Relaxed structures from a DFT study of these cases:
- a single Rh adatom on bare GaN(10-10)
- a 2-atom Rh cluster on bare GaN(10-10)
- a 3-atom Rh cluster on bare GaN(10-10)
- a 4-atom Rh cluster on bare GaN(10-10)
- a 5-atom Rh cluster on bare GaN(10-10)
- a 6-atom Rh cluster on bare GaN(10-10)

They can include metastable forms and reference structures, such as a clean host or a free molecule. Learned potentials proposed many of the starting structures, and made any amorphous part.

A slab (Ga48N48Rh4), relaxed in PBEsol with the first 48 atoms held:
100
Lattice="10.8451 0 0 -4.9375 9.0948 0 0 0 27.6" pbc="T T F"
N 8.517 0.959 2
N 0.464 2.475 2
N 3.256 3.991 2
N 6.048 5.507 2
N -2.005 7.022 2
N 0.787 8.538 2
Ga 1.319 0.9 2.248
Ga 4.111 2.416 2.248
Ga 6.903 3.932 2.248
Ga -1.15 5.448 2.248
Ga 1.642 6.964 2.248
Ga 4.434 8.479 2.248
Ga 6.825 0.746 2.797
Ga -1.228 2.262 2.797
Ga 1.564 3.778 2.797
Ga 4.356 5.293 2.797
Ga -3.697 6.809 2.797
Ga -0.904 8.325 2.797
N 3.105 0.939 2.882
N 5.898 2.455 2.882
N -2.156 3.97 2.882
N 0.637 5.486 2.882
N 3.429 7.002 2.882
N -4.624 8.518 2.882
N 7.118 0.207 4.729
N -0.935 1.723 4.729
N 1.857 3.238 4.729
N 4.649 4.754 4.729
N -3.404 6.27 4.729
N -0.612 7.786 4.729
Ga -0.011 0.02 4.779
Ga 2.781 1.536 4.779
Ga 5.573 3.052 4.779
Ga -2.48 4.567 4.779
Ga 0.312 6.083 4.779
Ga 3.105 7.599 4.779
N 1.699 0.199 5.649
Ga 8.215 1.514 5.622
N 4.491 1.715 5.649
Ga 0.162 3.03 5.622
N 7.284 3.231 5.649
Ga 2.955 4.546 5.622
N -0.77 4.747 5.649
Ga 5.747 6.062 5.622
N 2.023 6.263 5.649
Ga -2.306 7.578 5.622
N 4.815 7.778 5.649
Ga 0.486 9.093 5.622
Ga 1.384 0.755 7.529
N 8.534 0.97 7.457
Ga 4.162 2.269 7.491
N 0.459 2.484 7.513
Ga 6.996 3.81 7.495
N 3.239 3.98 7.473
Ga -1.061 5.304 7.55
N 6.066 5.518 7.475
Ga 1.69 6.818 7.483
N -1.988 7.031 7.52
Ga 4.522 8.357 7.486
N 0.77 8.527 7.452
Ga 6.798 0.787 8.294
N 5.878 2.489 8.336
Ga 4.343 5.295 8.339
N 3.428 6.996 8.304
N 3.095 0.949 8.421
Ga 9.588 2.27 8.417
Ga 1.562 3.821 8.422
Ga -3.705 6.839 8.384
Ga -0.872 8.35 8.442
N 8.667 3.992 8.462
N 0.641 5.538 8.482
N 6.182 8.534 8.469
N 7.106 0.173 10.04
Ga 3.066 7.575 10.084
Ga 5.593 3.022 10.19
N 4.68 4.736 10.169
Ga 2.732 1.49 10.296
N 9.886 1.685 10.318
N 1.874 3.236 10.288
N -3.385 6.257 10.31
Ga -2.43 4.545 10.38
Ga 0.383 6.062 10.439
N -0.52 7.801 10.371
Ga 5.891 9.094 10.401
Ga 0.09 3.156 10.919
Ga 5.666 6.14 10.929
Ga -2.33 7.728 10.93
N 4.474 1.711 11.07
N 7.272 3.178 11.12
N 1.686 0.183 11.185
Ga 8.14 1.406 11.153
N -0.746 4.75 11.207
N 2.174 6.211 11.244
N 4.721 7.731 11.208
Ga 5.56 0.081 11.272
Ga 3.085 4.459 11.328
Rh 3.136 7.456 12.53
Rh 4.154 2.691 12.725
Rh 6.557 2.857 12.934
Rh 7.099 0.488 13.121

A slab (Ga48N48Rh4), relaxed in rev-vdW-DF2 with the first 48 atoms held:
100
Lattice="10.8451 0 0 -4.9375 9.0948 0 0 0 27.6" pbc="T T F"
N 8.517 0.959 2
N 0.464 2.475 2
N 3.256 3.991 2
N 6.048 5.507 2
N -2.005 7.022 2
N 0.787 8.538 2
Ga 1.319 0.9 2.248
Ga 4.111 2.416 2.248
Ga 6.903 3.932 2.248
Ga -1.15 5.448 2.248
Ga 1.642 6.964 2.248
Ga 4.434 8.479 2.248
Ga 6.825 0.746 2.797
Ga -1.228 2.262 2.797
Ga 1.564 3.778 2.797
Ga 4.356 5.293 2.797
Ga -3.697 6.809 2.797
Ga -0.904 8.325 2.797
N 3.105 0.939 2.882
N 5.898 2.455 2.882
N -2.156 3.97 2.882
N 0.637 5.486 2.882
N 3.429 7.002 2.882
N -4.624 8.518 2.882
N 7.118 0.207 4.729
N -0.935 1.723 4.729
N 1.857 3.238 4.729
N 4.649 4.754 4.729
N -3.404 6.27 4.729
N -0.612 7.786 4.729
Ga -0.011 0.02 4.779
Ga 2.781 1.536 4.779
Ga 5.573 3.052 4.779
Ga -2.48 4.567 4.779
Ga 0.312 6.083 4.779
Ga 3.105 7.599 4.779
N 1.699 0.199 5.649
Ga 8.215 1.514 5.622
N 4.491 1.715 5.649
Ga 0.162 3.03 5.622
N 7.284 3.231 5.649
Ga 2.955 4.546 5.622
N -0.77 4.747 5.649
Ga 5.747 6.062 5.622
N 2.023 6.263 5.649
Ga -2.306 7.578 5.622
N 4.815 7.778 5.649
Ga 0.486 9.093 5.622
Ga 1.385 0.753 7.55
N 8.534 0.971 7.471
Ga 4.164 2.265 7.506
N 0.458 2.485 7.53
Ga 7 3.808 7.511
N 3.239 3.98 7.488
N 6.066 5.519 7.489
Ga 1.692 6.813 7.501
N -1.99 7.032 7.536
Ga 4.525 8.354 7.504
N 0.769 8.527 7.467
Ga -1.059 5.302 7.57
Ga 6.803 0.777 8.332
N 3.427 6.997 8.336
N 5.881 2.484 8.363
Ga 4.346 5.293 8.373
Ga -3.705 6.836 8.421
N 3.096 0.949 8.459
Ga 9.59 2.266 8.452
Ga 1.564 3.818 8.458
N 8.667 3.993 8.5
N 0.64 5.539 8.524
Ga -0.87 8.344 8.477
N 6.182 8.536 8.509
N 7.108 0.171 10.092
Ga 3.066 7.568 10.132
Ga 5.593 3.013 10.22
N 4.679 4.729 10.21
Ga 2.741 1.489 10.347
N 1.876 3.236 10.338
N 9.881 1.685 10.367
Ga -2.431 4.547 10.43
N -3.386 6.262 10.358
N -0.522 7.802 10.422
Ga 0.385 6.063 10.502
Ga 5.889 9.091 10.459
Ga 0.095 3.146 11.006
Ga 5.671 6.113 11.029
Ga -2.329 7.724 11.023
N 4.483 1.716 11.143
Ga 8.135 1.403 11.236
N 7.26 3.184 11.183
N 1.684 0.193 11.265
N -0.748 4.751 11.288
N 2.188 6.218 11.31
N 4.713 7.719 11.273
Ga 5.566 0.079 11.351
Ga 3.093 4.454 11.401
Rh 3.172 7.427 12.634
Rh 4.192 2.709 12.824
Rh 6.599 2.977 13.035
Rh 7.089 0.513 13.215

A slab (Ga48N48Rh4, net moment 4 μB), relaxed in PBEsol with the first 48 atoms held:
100
Lattice="10.8451 0 0 -4.9375 9.0948 0 0 0 27.6" pbc="T T F"
N 8.517 0.959 2
N 0.464 2.475 2
N 3.256 3.991 2
N 6.048 5.507 2
N -2.005 7.022 2
N 0.787 8.538 2
Ga 1.319 0.9 2.248
Ga 4.111 2.416 2.248
Ga 6.903 3.932 2.248
Ga -1.15 5.448 2.248
Ga 1.642 6.964 2.248
Ga 4.434 8.479 2.248
Ga 6.825 0.746 2.797
Ga -1.228 2.262 2.797
Ga 1.564 3.778 2.797
Ga 4.356 5.293 2.797
Ga -3.697 6.809 2.797
Ga -0.904 8.325 2.797
N 3.105 0.939 2.882
N 5.898 2.455 2.882
N -2.156 3.97 2.882
N 0.637 5.486 2.882
N 3.429 7.002 2.882
N -4.624 8.518 2.882
N 7.118 0.207 4.729
N -0.935 1.723 4.729
N 1.857 3.238 4.729
N 4.649 4.754 4.729
N -3.404 6.27 4.729
N -0.612 7.786 4.729
Ga -0.011 0.02 4.779
Ga 2.781 1.536 4.779
Ga 5.573 3.052 4.779
Ga -2.48 4.567 4.779
Ga 0.312 6.083 4.779
Ga 3.105 7.599 4.779
N 1.699 0.199 5.649
Ga 8.215 1.514 5.622
N 4.491 1.715 5.649
Ga 0.162 3.03 5.622
N 7.284 3.231 5.649
Ga 2.955 4.546 5.622
N -0.77 4.747 5.649
Ga 5.747 6.062 5.622
N 2.023 6.263 5.649
Ga -2.306 7.578 5.622
N 4.815 7.778 5.649
Ga 0.486 9.093 5.622
Ga 1.395 0.766 7.503
N 8.506 0.952 7.455
Ga 4.195 2.274 7.526
N 0.476 2.48 7.455
Ga 6.973 3.785 7.509
N 3.251 3.987 7.494
Ga -1.065 5.309 7.509
N 6.044 5.501 7.486
Ga 1.716 6.815 7.526
N -1.998 7.023 7.486
Ga 4.506 8.342 7.503
N 0.793 8.54 7.494
Ga -1.256 2.313 8.315
Ga 6.826 0.789 8.386
N 3.087 0.95 8.428
N 5.887 2.491 8.445
Ga 1.527 3.8 8.386
N -2.182 4.019 8.387
Ga 4.345 5.307 8.37
N 0.612 5.515 8.445
Ga -3.701 6.818 8.354
N 3.43 7.023 8.428
Ga -0.91 8.342 8.371
N -4.623 8.516 8.397
N -0.923 1.7 10.059
Ga -0.021 0.039 10.243
N 7.126 0.183 10.251
Ga 2.837 1.552 10.319
N 1.871 3.219 10.251
Ga -2.437 4.488 10.316
N 4.683 4.732 10.294
N -3.396 6.255 10.284
Ga 3.061 7.561 10.318
N -0.612 7.745 10.294
Ga 5.658 3.008 10.407
Ga 0.303 5.989 10.406
Ga 5.357 0.14 10.895
Ga 2.872 4.678 10.895
Ga 5.674 6.201 10.937
Ga -2.383 7.714 10.937
Ga 8.276 1.528 11.12
Ga 0.117 2.987 11.121
N 1.682 0.241 11.206
N 4.501 1.718 11.182
N 7.362 3.199 11.204
N -0.786 4.664 11.203
N 2.015 6.256 11.181
N 4.79 7.816 11.205
Rh 9.431 0.037 12.796
Rh 0.737 1.205 12.796
Rh 9.302 2.837 12.982
Rh 10.08 1.407 14.71

A slab (Ga48N48Rh4, net moment 4 μB), relaxed in rev-vdW-DF2 with the first 48 atoms held:
100
Lattice="10.8451 0 0 -4.9375 9.0948 0 0 0 27.6" pbc="T T F"
N 8.517 0.959 2
N 0.464 2.475 2
N 3.256 3.991 2
N 6.048 5.507 2
N -2.005 7.022 2
N 0.787 8.538 2
Ga 1.319 0.9 2.248
Ga 4.111 2.416 2.248
Ga 6.903 3.932 2.248
Ga -1.15 5.448 2.248
Ga 1.642 6.964 2.248
Ga 4.434 8.479 2.248
Ga 6.825 0.746 2.797
Ga -1.228 2.262 2.797
Ga 1.564 3.778 2.797
Ga 4.356 5.293 2.797
Ga -3.697 6.809 2.797
Ga -0.904 8.325 2.797
N 3.105 0.939 2.882
N 5.898 2.455 2.882
N -2.156 3.97 2.882
N 0.637 5.486 2.882
N 3.429 7.002 2.882
N -4.624 8.518 2.882
N 7.118 0.207 4.729
N -0.935 1.723 4.729
N 1.857 3.238 4.729
N 4.649 4.754 4.729
N -3.404 6.27 4.729
N -0.612 7.786 4.729
Ga -0.011 0.02 4.779
Ga 2.781 1.536 4.779
Ga 5.573 3.052 4.779
Ga -2.48 4.567 4.779
Ga 0.312 6.083 4.779
Ga 3.105 7.599 4.779
N 1.699 0.199 5.649
Ga 8.215 1.514 5.622
N 4.491 1.715 5.649
Ga 0.162 3.03 5.622
N 7.284 3.231 5.649
Ga 2.955 4.546 5.622
N -0.77 4.747 5.649
Ga 5.747 6.062 5.622
N 2.023 6.263 5.649
Ga -2.306 7.578 5.622
N 4.815 7.778 5.649
Ga 0.486 9.093 5.622
Ga 1.397 0.765 7.519
N 8.507 0.955 7.472
Ga 4.196 2.272 7.544
N 0.473 2.481 7.472
Ga 6.975 3.781 7.528
N 3.249 3.988 7.509
Ga -1.062 5.305 7.528
N 6.043 5.502 7.501
Ga 1.717 6.813 7.544
N -1.998 7.024 7.501
Ga 4.505 8.339 7.519
N 0.793 8.542 7.509
Ga 6.828 0.786 8.422
Ga -1.252 2.306 8.359
Ga 1.529 3.797 8.422
N -2.181 4.018 8.424
Ga 4.346 5.303 8.405
Ga -3.699 6.814 8.386
Ga -0.908 8.339 8.405
N -4.624 8.517 8.425
N 3.087 0.951 8.464
N 5.885 2.491 8.482
N 0.613 5.517 8.482
N 3.429 7.024 8.464
N -0.922 1.698 10.12
Ga -0.017 0.031 10.28
N 7.129 0.186 10.299
N 1.868 3.218 10.3
N 4.681 4.733 10.341
N -3.395 6.253 10.328
N -0.612 7.748 10.341
Ga 2.836 1.546 10.368
Ga -2.435 4.485 10.366
Ga 3.066 7.558 10.368
Ga 5.655 3.006 10.46
Ga 0.306 5.99 10.46
Ga 5.364 0.133 10.986
Ga 2.874 4.668 10.986
Ga 5.682 6.189 11.026
Ga -2.378 7.701 11.026
Ga 8.279 1.525 11.203
Ga 0.118 2.983 11.204
N 1.674 0.239 11.27
N 4.496 1.719 11.259
N 7.357 3.203 11.272
N -0.786 4.67 11.272
N 2.017 6.261 11.259
N 4.795 7.82 11.27
Rh 9.423 0.021 12.905
Rh 0.755 1.204 12.905
Rh 9.297 2.845 13.102
Rh 10.085 1.397 14.844

A slab (Ga48N48Rh5, net moment 1 μB), relaxed in r2SCAN+rVV10 with the first 48 atoms held:
101
Lattice="10.8451 0 0 -4.9375 9.0948 0 0 0 27.6" pbc="T T F"
N 8.517 0.959 2
N 0.464 2.475 2
N 3.256 3.991 2
N 6.048 5.507 2
N -2.005 7.022 2
N 0.787 8.538 2
Ga 1.319 0.9 2.248
Ga 4.111 2.416 2.248
Ga 6.903 3.932 2.248
Ga -1.15 5.448 2.248
Ga 1.642 6.964 2.248
Ga 4.434 8.479 2.248
Ga 6.825 0.746 2.797
Ga -1.228 2.262 2.797
Ga 1.564 3.778 2.797
Ga 4.356 5.293 2.797
Ga -3.697 6.809 2.797
Ga -0.904 8.325 2.797
N 3.105 0.939 2.882
N 5.898 2.455 2.882
N -2.156 3.97 2.882
N 0.637 5.486 2.882
N 3.429 7.002 2.882
N -4.624 8.518 2.882
N 7.118 0.207 4.729
N -0.935 1.723 4.729
N 1.857 3.238 4.729
N 4.649 4.754 4.729
N -3.404 6.27 4.729
N -0.612 7.786 4.729
Ga -0.011 0.02 4.779
Ga 2.781 1.536 4.779
Ga 5.573 3.052 4.779
Ga -2.48 4.567 4.779
Ga 0.312 6.083 4.779
Ga 3.105 7.599 4.779
N 1.699 0.199 5.649
Ga 8.215 1.514 5.622
N 4.491 1.715 5.649
Ga 0.162 3.03 5.622
N 7.284 3.231 5.649
Ga 2.955 4.546 5.622
N -0.77 4.747 5.649
Ga 5.747 6.062 5.622
N 2.023 6.263 5.649
Ga -2.306 7.578 5.622
N 4.815 7.778 5.649
Ga 0.486 9.093 5.622
Ga 1.393 0.769 7.506
N 8.528 0.963 7.474
Ga 4.18 2.282 7.494
N 0.46 2.488 7.506
Ga 6.983 3.804 7.494
N 3.247 3.986 7.461
Ga -1.074 5.301 7.525
N 6.06 5.512 7.455
Ga 1.702 6.821 7.489
N -2.017 7.016 7.502
Ga 4.52 8.348 7.486
N 0.778 8.535 7.476
Ga 6.824 0.776 8.346
Ga 4.349 5.316 8.337
N 3.414 7.022 8.339
N 3.099 0.968 8.416
Ga 9.585 2.284 8.403
N 5.895 2.466 8.365
Ga 1.577 3.815 8.405
N 8.658 3.994 8.438
N 0.631 5.52 8.437
Ga 7.11 6.808 8.41
Ga -0.922 8.348 8.36
N 6.209 8.537 8.401
N 4.699 4.725 10.092
N 7.118 0.185 10.181
Ga 5.606 3.034 10.212
Ga 3.128 7.565 10.178
Ga 0.03 0.026 10.275
Ga 2.759 1.513 10.308
N 9.898 1.714 10.275
N 1.903 3.254 10.293
Ga -2.453 4.535 10.349
Ga 0.317 6.032 10.345
N 7.415 6.229 10.306
N -0.61 7.756 10.279
Ga 5.402 0.076 10.934
Ga 0.108 3.161 10.897
Ga -2.411 7.699 10.905
N 4.504 1.697 11.135
N 2.076 6.244 11.112
N 4.825 7.769 11.058
N 1.694 0.206 11.154
N 7.283 3.165 11.198
Ga 3.111 4.552 11.233
N -0.768 4.737 11.179
Ga 8.223 1.389 11.317
Ga 5.688 5.983 11.255
Rh 4.101 8.554 12.716
Rh 4.289 2.887 12.799
Rh 6.502 3.797 12.902
Rh 2.392 6.876 12.947
Rh 4.414 5.373 13.209

A slab (Ga48N48Rh5, net moment 3 μB), relaxed in r2SCAN+rVV10 with the first 48 atoms held:
101
Lattice="10.8451 0 0 -4.9375 9.0948 0 0 0 27.6" pbc="T T F"
N 8.517 0.959 2
N 0.464 2.475 2
N 3.256 3.991 2
N 6.048 5.507 2
N -2.005 7.022 2
N 0.787 8.538 2
Ga 1.319 0.9 2.248
Ga 4.111 2.416 2.248
Ga 6.903 3.932 2.248
Ga -1.15 5.448 2.248
Ga 1.642 6.964 2.248
Ga 4.434 8.479 2.248
Ga 6.825 0.746 2.797
Ga -1.228 2.262 2.797
Ga 1.564 3.778 2.797
Ga 4.356 5.293 2.797
Ga -3.697 6.809 2.797
Ga -0.904 8.325 2.797
N 3.105 0.939 2.882
N 5.898 2.455 2.882
N -2.156 3.97 2.882
N 0.637 5.486 2.882
N 3.429 7.002 2.882
N -4.624 8.518 2.882
N 7.118 0.207 4.729
N -0.935 1.723 4.729
N 1.857 3.238 4.729
N 4.649 4.754 4.729
N -3.404 6.27 4.729
N -0.612 7.786 4.729
Ga -0.011 0.02 4.779
Ga 2.781 1.536 4.779
Ga 5.573 3.052 4.779
Ga -2.48 4.567 4.779
Ga 0.312 6.083 4.779
Ga 3.105 7.599 4.779
N 1.699 0.199 5.649
Ga 8.215 1.514 5.622
N 4.491 1.715 5.649
Ga 0.162 3.03 5.622
N 7.284 3.231 5.649
Ga 2.955 4.546 5.622
N -0.77 4.747 5.649
Ga 5.747 6.062 5.622
N 2.023 6.263 5.649
Ga -2.306 7.578 5.622
N 4.815 7.778 5.649
Ga 0.486 9.093 5.622
Ga 1.398 0.771 7.496
N 8.509 0.954 7.46
Ga 4.183 2.269 7.521
N 0.474 2.478 7.457
Ga 6.965 3.791 7.487
N 3.245 3.987 7.503
Ga -1.063 5.319 7.484
N 6.04 5.505 7.473
Ga 1.719 6.829 7.51
N -1.997 7.026 7.471
Ga 4.504 8.346 7.497
N 0.784 8.546 7.501
Ga -1.235 2.281 8.344
N -2.163 3.989 8.333
Ga -3.705 6.843 8.348
Ga 6.837 0.778 8.396
N 3.076 0.962 8.436
N 5.891 2.484 8.424
Ga 1.527 3.773 8.41
Ga 4.344 5.32 8.368
N 0.623 5.503 8.408
N 3.425 7.032 8.423
Ga -0.936 8.345 8.397
N -4.631 8.535 8.375
N -0.902 1.696 10.111
Ga 0.035 0.002 10.232
Ga -2.454 4.539 10.161
N 7.447 6.249 10.167
N 7.158 0.208 10.281
Ga 5.563 3.003 10.318
N 1.822 3.193 10.304
N 4.653 4.732 10.278
Ga 0.359 6.081 10.283
Ga 3.099 7.567 10.318
N -0.615 7.769 10.266
Ga 2.801 1.491 10.351
Ga 5.366 0.128 10.888
Ga 2.852 4.657 10.899
Ga 5.761 6.104 11.008
N 7.328 3.211 11.067
N -0.768 4.733 11.086
N 1.717 0.115 11.213
Ga 8.337 1.508 11.216
N 4.495 1.707 11.172
N 2.025 6.261 11.159
N 4.849 7.751 11.165
Ga 0.074 2.95 11.282
Ga -2.299 7.466 11.283
Rh -1.506 5.567 12.718
Rh 0.8 1.073 12.797
Rh 4.566 8.963 12.801
Rh 7.541 3.955 12.868
Rh 9.432 2.328 13.337

A slab (Ga48N48Rh5, net moment 3 μB), relaxed in r2SCAN+rVV10 with the first 48 atoms held:
101
Lattice="10.8451 0 0 -4.9375 9.0948 0 0 0 27.6" pbc="T T F"
N 8.517 0.959 2
N 0.464 2.475 2
N 3.256 3.991 2
N 6.048 5.507 2
N -2.005 7.022 2
N 0.787 8.538 2
Ga 1.319 0.9 2.248
Ga 4.111 2.416 2.248
Ga 6.903 3.932 2.248
Ga -1.15 5.448 2.248
Ga 1.642 6.964 2.248
Ga 4.434 8.479 2.248
Ga 6.825 0.746 2.797
Ga -1.228 2.262 2.797
Ga 1.564 3.778 2.797
Ga 4.356 5.293 2.797
Ga -3.697 6.809 2.797
Ga -0.904 8.325 2.797
N 3.105 0.939 2.882
N 5.898 2.455 2.882
N -2.156 3.97 2.882
N 0.637 5.486 2.882
N 3.429 7.002 2.882
N -4.624 8.518 2.882
N 7.118 0.207 4.729
N -0.935 1.723 4.729
N 1.857 3.238 4.729
N 4.649 4.754 4.729
N -3.404 6.27 4.729
N -0.612 7.786 4.729
Ga -0.011 0.02 4.779
Ga 2.781 1.536 4.779
Ga 5.573 3.052 4.779
Ga -2.48 4.567 4.779
Ga 0.312 6.083 4.779
Ga 3.105 7.599 4.779
N 1.699 0.199 5.649
Ga 8.215 1.514 5.622
N 4.491 1.715 5.649
Ga 0.162 3.03 5.622
N 7.284 3.231 5.649
Ga 2.955 4.546 5.622
N -0.77 4.747 5.649
Ga 5.747 6.062 5.622
N 2.023 6.263 5.649
Ga -2.306 7.578 5.622
N 4.815 7.778 5.649
Ga 0.486 9.093 5.622
Ga 1.396 0.773 7.49
N 8.508 0.953 7.46
Ga 4.18 2.274 7.516
N 0.474 2.479 7.46
Ga 6.962 3.791 7.482
N 3.248 3.995 7.508
Ga -1.064 5.322 7.482
N 6.039 5.503 7.467
Ga 1.723 6.828 7.516
N -1.997 7.028 7.467
Ga 4.499 8.345 7.49
N 0.789 8.547 7.508
Ga -1.235 2.275 8.344
N -2.162 3.982 8.323
Ga 6.844 0.775 8.408
N 3.072 0.961 8.436
N 5.891 2.476 8.414
Ga 1.529 3.778 8.408
Ga 4.358 5.33 8.394
N 0.623 5.503 8.414
Ga -3.712 6.838 8.351
N 3.428 7.042 8.436
Ga -0.936 8.343 8.394
N -4.633 8.535 8.359
N -0.907 1.671 10.113
Ga -2.477 4.562 10.133
N -3.404 6.271 10.145
Ga -4.915 9.053 10.203
N 7.183 0.222 10.317
Ga 2.798 1.496 10.337
Ga 5.543 3.011 10.289
N 1.809 3.192 10.317
N 4.654 4.743 10.266
Ga 0.363 6.087 10.289
Ga 3.129 7.564 10.337
N -0.605 7.776 10.266
Ga 5.377 0.132 10.892
Ga 2.868 4.657 10.891
N 7.304 3.244 11.072
N -0.792 4.737 11.072
N 1.716 0.1 11.214
N 4.488 1.705 11.161
N 2.033 6.26 11.161
N 4.889 7.711 11.214
Ga 8.335 1.561 11.252
Ga 0.058 2.956 11.252
Ga 5.857 5.967 11.258
Ga -2.286 7.434 11.258
Rh 7.114 4.316 12.707
Rh -1.589 5.478 12.707
Rh 0.81 0.948 12.802
Rh 4.67 8.932 12.802
Rh -1.284 2.367 13.289

A slab (Ga48N48Rh5, net moment 5 μB), relaxed in r2SCAN+rVV10 with the first 48 atoms held:
101
Lattice="10.8451 0 0 -4.9375 9.0948 0 0 0 27.6" pbc="T T F"
N 8.517 0.959 2
N 0.464 2.475 2
N 3.256 3.991 2
N 6.048 5.507 2
N -2.005 7.022 2
N 0.787 8.538 2
Ga 1.319 0.9 2.248
Ga 4.111 2.416 2.248
Ga 6.903 3.932 2.248
Ga -1.15 5.448 2.248
Ga 1.642 6.964 2.248
Ga 4.434 8.479 2.248
Ga 6.825 0.746 2.797
Ga -1.228 2.262 2.797
Ga 1.564 3.778 2.797
Ga 4.356 5.293 2.797
Ga -3.697 6.809 2.797
Ga -0.904 8.325 2.797
N 3.105 0.939 2.882
N 5.898 2.455 2.882
N -2.156 3.97 2.882
N 0.637 5.486 2.882
N 3.429 7.002 2.882
N -4.624 8.518 2.882
N 7.118 0.207 4.729
N -0.935 1.723 4.729
N 1.857 3.238 4.729
N 4.649 4.754 4.729
N -3.404 6.27 4.729
N -0.612 7.786 4.729
Ga -0.011 0.02 4.779
Ga 2.781 1.536 4.779
Ga 5.573 3.052 4.779
Ga -2.48 4.567 4.779
Ga 0.312 6.083 4.779
Ga 3.105 7.599 4.779
N 1.699 0.199 5.649
Ga 8.215 1.514 5.622
N 4.491 1.715 5.649
Ga 0.162 3.03 5.622
N 7.284 3.231 5.649
Ga 2.955 4.546 5.622
N -0.77 4.747 5.649
Ga 5.747 6.062 5.622
N 2.023 6.263 5.649
Ga -2.306 7.578 5.622
N 4.815 7.778 5.649
Ga 0.486 9.093 5.622
N 0.456 2.468 7.448
N 3.265 3.993 7.448
Ga 1.394 0.761 7.504
N 8.514 0.954 7.478
Ga 4.185 2.277 7.504
Ga 6.985 3.789 7.518
Ga -1.074 5.306 7.513
N 6.055 5.506 7.477
Ga 1.719 6.822 7.513
N -2.003 7.02 7.487
Ga 4.51 8.333 7.518
N 0.788 8.535 7.487
Ga 1.535 3.83 8.303
Ga 4.331 5.321 8.348
Ga 6.817 0.761 8.362
N 3.105 0.938 8.408
Ga -1.237 2.298 8.351
N 5.883 2.461 8.413
N -2.165 4.007 8.43
N 0.609 5.537 8.424
Ga -3.705 6.825 8.362
N 3.404 7.03 8.429
Ga -0.909 8.333 8.364
N -4.623 8.534 8.416
N 1.868 3.216 10.047
N 9.902 1.672 10.182
N 4.696 4.734 10.177
N 7.111 0.17 10.286
Ga 2.773 1.548 10.269
Ga 5.626 3.053 10.308
N -3.369 6.258 10.286
N -0.605 7.773 10.305
Ga 5.864 9.069 10.315
Ga -2.421 4.523 10.376
Ga 0.354 6.005 10.372
Ga 3.111 7.525 10.375
Ga 5.34 0.156 10.944
Ga 8.16 1.649 10.889
Ga 5.664 6.18 10.889
Ga -2.392 7.735 10.945
Ga 0.222 2.977 11.03
Ga 2.967 4.466 11.024
N 1.661 0.251 11.213
N 4.469 1.774 11.208
N 7.295 3.224 11.153
N -0.724 4.686 11.204
N 2.049 6.191 11.2
N 4.812 7.761 11.162
Rh 1.332 1.682 12.847
Rh 3.463 2.837 12.843
Rh 0.025 3.985 13.174
Rh 2.251 5.197 13.169
Rh 1.836 3.307 14.709

A slab (Ga48N48Rh5, net moment 3 μB), relaxed in PBEsol with the first 48 atoms held:
101
Lattice="10.8451 0 0 -4.9375 9.0948 0 0 0 27.6" pbc="T T F"
N 8.517 0.959 2
N 0.464 2.475 2
N 3.256 3.991 2
N 6.048 5.507 2
N -2.005 7.022 2
N 0.787 8.538 2
Ga 1.319 0.9 2.248
Ga 4.111 2.416 2.248
Ga 6.903 3.932 2.248
Ga -1.15 5.448 2.248
Ga 1.642 6.964 2.248
Ga 4.434 8.479 2.248
Ga 6.825 0.746 2.797
Ga -1.228 2.262 2.797
Ga 1.564 3.778 2.797
Ga 4.356 5.293 2.797
Ga -3.697 6.809 2.797
Ga -0.904 8.325 2.797
N 3.105 0.939 2.882
N 5.898 2.455 2.882
N -2.156 3.97 2.882
N 0.637 5.486 2.882
N 3.429 7.002 2.882
N -4.624 8.518 2.882
N 7.118 0.207 4.729
N -0.935 1.723 4.729
N 1.857 3.238 4.729
N 4.649 4.754 4.729
N -3.404 6.27 4.729
N -0.612 7.786 4.729
Ga -0.011 0.02 4.779
Ga 2.781 1.536 4.779
Ga 5.573 3.052 4.779
Ga -2.48 4.567 4.779
Ga 0.312 6.083 4.779
Ga 3.105 7.599 4.779
N 1.699 0.199 5.649
Ga 8.215 1.514 5.622
N 4.491 1.715 5.649
Ga 0.162 3.03 5.622
N 7.284 3.231 5.649
Ga 2.955 4.546 5.622
N -0.77 4.747 5.649
Ga 5.747 6.062 5.622
N 2.023 6.263 5.649
Ga -2.306 7.578 5.622
N 4.815 7.778 5.649
Ga 0.486 9.093 5.622
Ga 1.395 0.771 7.498
N 8.507 0.953 7.461
Ga 4.179 2.273 7.521
N 0.475 2.48 7.461
Ga 6.961 3.792 7.484
N 3.249 3.996 7.511
Ga -1.064 5.323 7.484
N 6.039 5.505 7.472
Ga 1.725 6.829 7.521
N -1.998 7.029 7.472
Ga 4.501 8.345 7.498
N 0.787 8.547 7.511
Ga -1.234 2.272 8.348
N -2.161 3.981 8.325
Ga 6.845 0.773 8.416
N 3.071 0.961 8.446
N 5.891 2.477 8.421
Ga 1.53 3.776 8.416
Ga 4.358 5.331 8.403
N 0.622 5.504 8.421
Ga -3.713 6.84 8.361
N 3.429 7.043 8.446
Ga -0.937 8.344 8.403
N -4.634 8.536 8.378
N -0.905 1.668 10.114
Ga -2.476 4.561 10.133
N -3.403 6.269 10.161
Ga -4.915 9.055 10.236
N 7.184 0.22 10.323
Ga 5.538 3.011 10.295
N 1.81 3.19 10.322
N 4.657 4.746 10.28
Ga 0.366 6.091 10.295
N -0.608 7.775 10.281
Ga 2.797 1.494 10.353
Ga 3.131 7.563 10.353
Ga 5.377 0.136 10.895
Ga 2.865 4.66 10.895
N 7.309 3.236 11.078
N -0.787 4.729 11.078
N 4.489 1.708 11.18
N 2.03 6.261 11.18
N 1.719 0.101 11.255
Ga 8.348 1.544 11.273
Ga 0.066 2.935 11.273
Ga 5.862 5.96 11.282
Ga -2.283 7.425 11.283
N 4.886 7.709 11.255
Rh 7.157 4.273 12.706
Rh -1.576 5.418 12.706
Rh 0.801 0.969 12.804
Rh 4.658 8.951 12.804
Rh -1.296 2.388 13.282
